Relaxed structures from a DFT study of these cases:
- F in place of one Al atom in the top plane of the Al/Ru-terminated RuAl(110) surface
- F in place of one Al atom 2.1 Å below the Al/Ru-terminated RuAl(110) surface
- F in place of one Al atom 4.2 Å below the Al/Ru-terminated RuAl(110) surface

They can include metastable forms, forms that only their symmetry keeps from distorting, and reference structures, such as a clean host or a free molecule. Many lattices were held, and may come from another functional. Learned potentials proposed many of the starting structures, and made any amorphous part.

A slab (35 Al, 1 F and 36 Ru atoms), relaxed in rev-vdW-DF2 with the first 24 atoms held:
72
Lattice="8.9748 0 0 -2.9916 8.4615 0 0 0 24.1" pbc="T T F"
Ru 4.487 0 5.5
Al 1.994 0.705 5.5
Ru -0.499 1.41 5.5
Al 5.983 2.115 5.5
Ru 3.49 2.821 5.5
Al 0.997 3.526 5.5
Ru -1.496 4.231 5.5
Al 4.986 4.936 5.5
Ru 2.493 5.641 5.5
Al 0 6.346 5.5
Ru -2.493 7.051 5.5
Al 3.989 7.756 5.5
Al 0 0 7.615
Ru 6.482 0.705 7.615
Al 3.989 1.41 7.615
Ru 1.496 2.115 7.615
Al -0.997 2.821 7.615
Ru 5.485 3.526 7.615
Al 2.992 4.231 7.615
Ru 0.499 4.936 7.615
Al -1.994 5.641 7.615
Ru 4.487 6.346 7.615
Al 1.994 7.051 7.615
Ru -0.499 7.756 7.615
Ru 4.487 0.003 9.733
Al 1.992 0.711 9.701
Ru 8.472 1.407 9.721
Al 5.98 2.123 9.704
Ru 3.491 2.823 9.738
Al 0.998 3.517 9.7
Ru -1.492 4.232 9.721
Al 4.988 4.933 9.709
Ru 2.493 5.634 9.738
Al 0.002 6.349 9.707
Ru -2.494 7.052 9.723
Al 3.986 7.75 9.709
Al 8.971 0.003 11.83
Ru 6.47 0.716 11.809
Ru 1.505 2.12 11.829
Al -0.995 2.821 11.835
Ru 5.487 3.525 11.836
Ru 0.518 4.921 11.809
Al -1.988 5.639 11.827
Ru 4.487 6.334 11.827
Ru -0.498 7.78 11.808
Al 3.995 1.405 11.884
Al 2.997 4.235 11.897
Al 1.997 7.051 11.861
Al -0.011 6.349 13.806
Al 4.001 7.803 13.848
Al 1.998 0.708 13.927
Ru -0.489 1.418 13.943
Al 5.996 2.105 13.93
Al 1.016 3.52 13.927
Ru -1.486 4.233 13.949
Al 4.983 4.922 13.928
Ru 6.477 7.045 13.935
Ru 3.501 2.807 13.986
Ru 1.5 8.437 14.042
Ru 2.486 5.683 14.059
Ru 0.448 5.092 15.925
Ru 4.344 6.463 15.926
Ru -0.486 7.572 15.936
Al 0.076 0.008 16.016
Ru 6.565 0.653 15.992
Ru 1.526 2.121 16.038
Al -0.971 2.84 16.03
Ru 5.458 3.482 16.011
Al 6.804 5.62 16.028
Al 2.971 4.229 16.114
Al 3.954 1.334 16.179
F 4.83 0.487 17.487

A slab (35 Al, 1 F and 36 Ru atoms), relaxed in rev-vdW-DF2 with the first 24 atoms held:
72
Lattice="8.9748 0 0 -2.9916 8.4615 0 0 0 24.1" pbc="T T F"
Ru 4.487 0 5.5
Al 1.994 0.705 5.5
Ru -0.499 1.41 5.5
Al 5.983 2.115 5.5
Ru 3.49 2.821 5.5
Al 0.997 3.526 5.5
Ru -1.496 4.231 5.5
Al 4.986 4.936 5.5
Ru 2.493 5.641 5.5
Al 0 6.346 5.5
Ru -2.493 7.051 5.5
Al 3.989 7.756 5.5
Al 0 0 7.615
Ru 6.482 0.705 7.615
Al 3.989 1.41 7.615
Ru 1.496 2.115 7.615
Al -0.997 2.821 7.615
Ru 5.485 3.526 7.615
Al 2.992 4.231 7.615
Ru 0.499 4.936 7.615
Al -1.994 5.641 7.615
Ru 4.487 6.346 7.615
Al 1.994 7.051 7.615
Ru -0.499 7.756 7.615
Ru 4.488 0.008 9.737
Al 1.989 0.712 9.7
Ru 8.469 1.409 9.724
Al 5.981 2.124 9.708
Ru 3.491 2.818 9.739
Al 1.001 3.515 9.701
Ru -1.49 4.233 9.724
Al 4.989 4.929 9.702
Ru 2.494 5.637 9.733
Al 0.003 6.35 9.708
Ru -2.493 7.051 9.722
Al 3.986 7.754 9.71
Al 8.968 0.004 11.828
Ru 6.466 0.715 11.818
Ru 1.5 2.112 11.832
Al 7.976 2.819 11.841
Ru 5.484 3.533 11.837
Ru 0.515 4.916 11.801
Al -1.984 5.64 11.828
Ru 4.489 6.323 11.811
Ru -0.494 7.784 11.809
Al 3.994 1.411 11.9
Al 2.99 4.234 11.885
Al 1.995 7.054 11.86
Al -0.005 6.322 13.794
Al 4.019 7.726 13.829
Al 1.996 0.731 13.929
Al 5.974 2.131 13.921
Al 0.998 3.511 13.924
Al 4.976 4.956 13.95
Ru -2.478 7.061 13.924
Ru 8.457 1.404 13.952
Ru 3.494 2.836 13.989
Ru -1.495 4.233 13.956
Ru 2.476 5.658 14.03
Ru 1.511 8.422 14.083
Ru 6.507 0.561 15.91
Ru 0.359 5.031 15.932
Ru -0.336 7.605 15.899
Ru 1.509 2.151 16.044
Ru 5.466 3.51 16.02
Al 6.843 5.661 16.015
Ru 4.445 6.512 16.005
Al -2.834 8.454 16.017
Al 3.992 1.421 16.127
Al 7.952 2.78 16.053
Al 2.918 4.268 16.16
F 3.046 5.49 17.465

A slab (35 Al, 1 F and 36 Ru atoms), relaxed in rev-vdW-DF2 with the first 24 atoms held:
72
Lattice="8.9748 0 0 -2.9916 8.4615 0 0 0 24.1" pbc="T T F"
Ru 4.487 0 5.5
Al 1.994 0.705 5.5
Ru -0.499 1.41 5.5
Al 5.983 2.115 5.5
Ru 3.49 2.821 5.5
Al 0.997 3.526 5.5
Ru -1.496 4.231 5.5
Al 4.986 4.936 5.5
Ru 2.493 5.641 5.5
Al 0 6.346 5.5
Ru -2.493 7.051 5.5
Al 3.989 7.756 5.5
Al 0 0 7.615
Ru 6.482 0.705 7.615
Al 3.989 1.41 7.615
Ru 1.496 2.115 7.615
Al -0.997 2.821 7.615
Ru 5.485 3.526 7.615
Al 2.992 4.231 7.615
Ru 0.499 4.936 7.615
Al -1.994 5.641 7.615
Ru 4.487 6.346 7.615
Al 1.994 7.051 7.615
Ru -0.499 7.756 7.615
Ru 4.485 -0.001 9.722
Al 1.995 0.706 9.711
Ru -0.497 1.411 9.724
Al 5.991 2.092 9.721
Ru 3.492 2.822 9.718
Al 0.997 3.526 9.711
Ru 7.477 4.23 9.719
Al 4.979 4.96 9.721
Ru 2.492 5.64 9.721
Al -0.001 6.345 9.712
Ru -2.491 7.054 9.726
Al 3.989 7.757 9.696
Al 0.018 0.009 11.844
Al 3.989 1.413 11.823
Ru 1.495 2.118 11.837
Al 7.974 2.821 11.829
Ru 5.485 3.527 11.789
Al 2.996 4.23 11.825
Ru 0.5 4.934 11.838
Al -1.994 5.64 11.827
Al 1.973 7.042 11.833
Ru -0.499 7.758 11.84
Ru 6.496 0.657 11.858
Ru 4.471 6.395 11.858
Ru 4.519 0.029 13.929
Al 2.001 0.688 13.945
Ru 8.46 1.423 13.936
Al 5.974 2.183 13.873
Ru 3.474 2.809 13.933
Al 1.001 3.527 13.933
Ru -1.473 4.246 13.939
Al 5.008 4.874 13.872
Ru 2.52 5.63 13.927
Al 0.002 6.367 13.948
Ru 6.461 7.028 13.938
F 3.916 7.734 14.448
Ru 6.46 0.77 15.899
Ru 4.519 6.284 15.897
Ru 1.506 2.135 16.028
Ru 5.486 3.527 16.048
Ru 0.493 4.914 16.03
Ru -0.497 7.762 16.041
Al 0.052 0.031 16.096
Al 3.982 1.419 16.087
Al 7.972 2.82 16.085
Al 3 4.23 16.077
Al -1.982 5.638 16.098
Al 1.935 7.017 16.115

A slab (35 Al, 1 F and 36 Ru atoms), relaxed in rev-vdW-DF2 with the first 24 atoms held:
72
Lattice="8.9748 0 0 -2.9916 8.4615 0 0 0 24.1" pbc="T T F"
Ru 4.487 0 5.5
Al 1.994 0.705 5.5
Ru -0.499 1.41 5.5
Al 5.983 2.115 5.5
Ru 3.49 2.821 5.5
Al 0.997 3.526 5.5
Ru -1.496 4.231 5.5
Al 4.986 4.936 5.5
Ru 2.493 5.641 5.5
Al 0 6.346 5.5
Ru -2.493 7.051 5.5
Al 3.989 7.756 5.5
Al 0 0 7.615
Ru 6.482 0.705 7.615
Al 3.989 1.41 7.615
Ru 1.496 2.115 7.615
Al -0.997 2.821 7.615
Ru 5.485 3.526 7.615
Al 2.992 4.231 7.615
Ru 0.499 4.936 7.615
Al -1.994 5.641 7.615
Ru 4.487 6.346 7.615
Al 1.994 7.051 7.615
Ru -0.499 7.756 7.615
Ru 4.489 0.008 9.718
Al 1.989 0.705 9.707
Ru 8.465 1.411 9.728
Al 5.988 2.103 9.717
Ru 3.491 2.822 9.719
Al 0.996 3.523 9.705
Ru -1.495 4.231 9.72
Al 4.982 4.95 9.715
Ru 2.499 5.637 9.715
Al -0.002 6.348 9.707
Ru 6.475 7.045 9.73
Al 3.986 7.756 9.713
Al 0.058 0.03 11.838
Al 3.993 1.414 11.825
Ru 1.503 2.128 11.835
Al -0.996 2.819 11.838
Ru 5.49 3.53 11.794
Al 2.999 4.238 11.829
Ru 0.499 4.924 11.832
Al -1.987 5.642 11.833
Al 1.923 7.022 11.786
Ru -0.5 7.762 11.836
Ru 6.507 0.674 11.903
Ru 4.493 6.389 11.904
F 3.788 7.678 13.549
Al 1.985 0.693 13.932
Al 5.964 2.216 13.91
Ru 3.463 2.806 13.939
Al 1.005 3.529 13.936
Ru -1.456 4.254 13.945
Al 5.025 4.849 13.919
Al 0.022 6.367 13.925
Ru 4.523 0.046 13.954
Ru 8.438 1.424 13.971
Ru 2.55 5.64 13.957
Ru 6.463 7.016 13.961
Ru 6.516 0.721 15.863
Ru 4.524 6.35 15.886
Ru 1.51 2.128 16.028
Ru 0.528 4.948 16.02
Ru -0.471 7.761 16.009
Al 0.045 0.012 16.072
Al 4.003 1.422 16.087
Al -0.981 2.848 16.098
Ru 5.5 3.528 16.074
Al 3.017 4.234 16.081
Al -1.966 5.634 16.102
Al 2.003 7.054 16.078

A slab (35 Al, 1 F and 36 Ru atoms), relaxed in rev-vdW-DF2 with the first 24 atoms held:
72
Lattice="8.9748 0 0 -2.9916 8.4615 0 0 0 24.1" pbc="T T F"
Ru 4.487 0 5.5
Al 1.994 0.705 5.5
Ru -0.499 1.41 5.5
Al 5.983 2.115 5.5
Ru 3.49 2.821 5.5
Al 0.997 3.526 5.5
Ru -1.496 4.231 5.5
Al 4.986 4.936 5.5
Ru 2.493 5.641 5.5
Al 0 6.346 5.5
Ru -2.493 7.051 5.5
Al 3.989 7.756 5.5
Al 0 0 7.615
Ru 6.482 0.705 7.615
Al 3.989 1.41 7.615
Ru 1.496 2.115 7.615
Al -0.997 2.821 7.615
Ru 5.485 3.526 7.615
Al 2.992 4.231 7.615
Ru 0.499 4.936 7.615
Al -1.994 5.641 7.615
Ru 4.487 6.346 7.615
Al 1.994 7.051 7.615
Ru -0.499 7.756 7.615
Al 0.928 3.497 9.637
Ru 4.495 0.003 9.703
Al 2.004 0.712 9.719
Ru -0.495 1.399 9.73
Al 5.996 2.114 9.711
Ru -1.495 4.237 9.727
Al 5.028 4.958 9.692
Al 0.006 6.35 9.719
Ru -2.483 7.065 9.724
Al 3.994 7.76 9.71
Ru 3.514 2.844 9.773
Ru 2.521 5.636 9.773
F 2.624 4.095 11.474
Al 0.016 0.002 11.837
Ru 6.516 0.715 11.828
Al 4.04 1.371 11.85
Al 7.972 2.832 11.831
Ru 5.463 3.552 11.828
Al -1.957 5.65 11.831
Ru 4.492 6.324 11.832
Ru -0.499 7.76 11.84
Ru 1.561 2.175 11.867
Ru 0.581 4.931 11.865
Al 2.009 7.113 11.85
Al 2.007 0.701 13.948
Ru -0.472 1.415 13.924
Al 6.007 2.117 13.929
Ru 3.502 2.824 13.919
Ru -1.484 4.245 13.918
Al 4.989 4.938 13.933
Ru 2.502 5.646 13.92
Al 0.005 6.36 13.947
Ru -2.491 7.055 13.932
Al 4 7.774 13.934
Ru 4.501 0.007 13.96
Al 0.999 3.529 14.009
Ru 6.492 0.715 16.034
Al 3.991 1.423 16.041
Al -0.992 2.83 16.049
Ru 5.484 3.53 16.016
Al 2.985 4.226 16.043
Ru 0.495 4.952 16.05
Al 6.976 5.642 16.046
Ru 4.477 6.338 16.022
Al 2.001 7.049 16.043
Ru -0.504 7.758 16.039
Ru 1.503 2.104 16.052
Al 5.979 8.456 16.053

A slab (35 Al, 1 F and 36 Ru atoms), relaxed in rev-vdW-DF2 with the first 24 atoms held:
72
Lattice="8.9748 0 0 -2.9916 8.4615 0 0 0 24.1" pbc="T T F"
Ru 4.487 0 5.5
Al 1.994 0.705 5.5
Ru -0.499 1.41 5.5
Al 5.983 2.115 5.5
Ru 3.49 2.821 5.5
Al 0.997 3.526 5.5
Ru -1.496 4.231 5.5
Al 4.986 4.936 5.5
Ru 2.493 5.641 5.5
Al 0 6.346 5.5
Ru -2.493 7.051 5.5
Al 3.989 7.756 5.5
Al 0 0 7.615
Ru 6.482 0.705 7.615
Al 3.989 1.41 7.615
Ru 1.496 2.115 7.615
Al -0.997 2.821 7.615
Ru 5.485 3.526 7.615
Al 2.992 4.231 7.615
Ru 0.499 4.936 7.615
Al -1.994 5.641 7.615
Ru 4.487 6.346 7.615
Al 1.994 7.051 7.615
Ru -0.499 7.756 7.615
Ru 4.483 0.013 9.704
Al 1.99 0.704 9.708
Ru 8.47 1.402 9.726
Al 5.988 2.12 9.71
Ru 3.484 2.843 9.741
Al 0.979 3.496 9.683
Ru -1.485 4.234 9.731
Al 5.022 4.931 9.68
Ru 2.505 5.604 9.738
Al 0.001 6.352 9.719
Ru 6.476 7.057 9.734
Al 3.981 7.753 9.72
Al 8.964 0.001 11.832
Ru 6.484 0.718 11.83
Al 3.985 1.418 11.832
Ru 1.499 2.14 11.836
Al 7.95 2.82 11.832
Ru 5.453 3.551 11.835
Ru 0.563 4.882 11.847
Al -1.961 5.643 11.828
Ru 4.475 6.266 11.845
Al 1.953 7.162 11.827
Ru -0.514 7.77 11.829
F 2.824 4.734 11.855
Ru 4.482 0.015 13.945
Al 1.985 0.703 13.939
Ru 8.461 1.397 13.935
Al 5.985 2.127 13.934
Ru 3.485 2.832 13.913
Ru -1.473 4.239 13.918
Ru 2.508 5.588 13.909
Al 0 6.364 13.919
Ru 6.468 7.052 13.918
Al 3.975 7.753 13.924
Al 0.985 3.474 13.979
Al 5.027 4.913 13.984
Ru 6.489 0.721 16.023
Al 3.982 1.42 16.032
Ru 0.52 4.961 16.008
Al 6.971 5.638 16.047
Ru 4.454 6.338 16.02
Al 1.992 7.074 16.034
Ru -0.513 7.75 16.027
Ru 1.499 2.096 16.053
Al -0.979 2.837 16.055
Ru 5.5 3.511 16.05
Al 2.995 4.209 16.059
Al 5.973 8.449 16.055
